Relaxed structures: Pd(001) on ZrO2(101) (tetragonal zirconia structure)

The metal film is strained to fit the substrate, and the learned potential PET-MAD placed it. DFT then relaxed the substrate's upper half and the film's two nearest planes, with the rest of the film rigid.

The substrate's slab alone (48 O and 24 Zr atoms), relaxed in r2SCAN+rVV10:
72
Lattice="-6.3211 0 0 0 -14.374 0 0 0 26.4492" pbc="T T F"
O -1.021 -12.389 5.5
O -1.021 -8.796 5.5
O -1.021 -5.202 5.5
O -1.021 -1.609 5.5
O -4.515 -14.33 5.751
O -4.515 -10.736 5.751
O -4.515 -7.143 5.751
O -4.515 -3.549 5.751
Zr -5.489 -12.501 6.36
Zr -5.489 -8.908 6.36
Zr -5.489 -5.314 6.36
Zr -5.489 -1.721 6.36
Zr -2.247 -10.854 6.455
Zr -2.247 -7.261 6.455
Zr -2.247 -3.667 6.455
Zr -2.247 -0.074 6.455
O -3.082 -12.584 7.049
O -3.082 -8.99 7.049
O -3.082 -5.397 7.049
O -3.082 -1.803 7.049
O -0.366 -14.265 7.276
O -0.366 -10.671 7.276
O -0.366 -7.078 7.276
O -0.366 -3.484 7.276
O -5.256 -12.48 8.438
O -5.256 -8.886 8.438
O -5.256 -5.293 8.438
O -5.256 -1.7 8.438
O -2.499 -10.781 8.737
O -2.499 -7.187 8.737
O -2.499 -3.594 8.737
O -2.499 0 8.737
Zr -3.353 -12.577 9.327
Zr -0.193 -10.781 9.327
Zr -3.353 -8.984 9.327
Zr -0.193 -7.187 9.327
Zr -3.353 -5.39 9.327
Zr -0.193 -3.594 9.327
Zr -3.353 -1.797 9.327
Zr -0.193 0 9.327
O -1.084 -12.574 9.935
O -1.084 -8.98 9.935
O -1.084 -5.387 9.935
O -1.084 -1.793 9.935
O -4.619 -14.277 10.213
O -4.619 -10.683 10.213
O -4.619 -7.09 10.213
O -4.619 -3.496 10.213
O -3.198 -12.471 11.379
O -3.198 -8.877 11.379
O -3.198 -5.284 11.379
O -3.198 -1.69 11.379
O -0.461 -10.781 11.605
O -0.461 -7.188 11.605
O -0.461 -3.595 11.605
O -0.461 -0.001 11.605
Zr -1.315 -12.637 12.194
Zr -1.315 -9.043 12.194
Zr -1.315 -5.45 12.194
Zr -1.315 -1.856 12.194
Zr -4.395 -14.309 12.296
Zr -4.395 -10.715 12.296
Zr -4.395 -7.122 12.296
Zr -4.395 -3.528 12.296
O -5.363 -12.537 12.909
O -5.363 -8.943 12.909
O -5.363 -5.35 12.909
O -5.363 -1.756 12.909
O -2.532 -14.207 13.143
O -2.532 -10.613 13.143
O -2.532 -7.02 13.143
O -2.532 -3.426 13.143

The strained film alone (48 Pd atoms), relaxed in r2SCAN+rVV10:
48
Lattice="-6.3211 0 0 0 -14.374 0 0 0 26.4492" pbc="T T F"
Pd -3.977 -13.496 15.395
Pd -1.343 -12.298 15.395
Pd -5.031 -11.101 15.395
Pd -2.397 -9.903 15.395
Pd -6.084 -8.705 15.395
Pd -3.45 -7.507 15.395
Pd -0.817 -6.309 15.395
Pd -4.504 -5.111 15.395
Pd -1.87 -3.914 15.395
Pd -5.557 -2.716 15.395
Pd -2.924 -1.518 15.395
Pd -0.29 -0.32 15.395
Pd -2.133 -14.095 17.312
Pd -5.82 -12.897 17.312
Pd -3.187 -11.699 17.312
Pd -0.553 -10.501 17.312
Pd -4.24 -9.304 17.312
Pd -1.606 -8.106 17.312
Pd -5.294 -6.908 17.312
Pd -2.66 -5.71 17.312
Pd -0.026 -4.512 17.312
Pd -3.713 -3.314 17.312
Pd -1.08 -2.117 17.312
Pd -4.767 -0.919 17.312
Pd -3.976 -13.495 19.238
Pd -1.342 -12.297 19.238
Pd -5.029 -11.099 19.238
Pd -2.395 -9.902 19.238
Pd -6.083 -8.704 19.238
Pd -3.449 -7.506 19.238
Pd -0.815 -6.308 19.238
Pd -4.503 -5.11 19.238
Pd -1.869 -3.912 19.238
Pd -5.556 -2.715 19.238
Pd -2.922 -1.517 19.238
Pd -0.288 -0.319 19.238
Pd -2.132 -14.094 21.184
Pd -5.819 -12.896 21.184
Pd -3.186 -11.698 21.184
Pd -0.552 -10.501 21.184
Pd -4.239 -9.303 21.184
Pd -1.605 -8.105 21.184
Pd -5.293 -6.907 21.184
Pd -2.659 -5.709 21.184
Pd -0.025 -4.511 21.184
Pd -3.712 -3.314 21.184
Pd -1.079 -2.116 21.184
Pd -4.766 -0.918 21.184
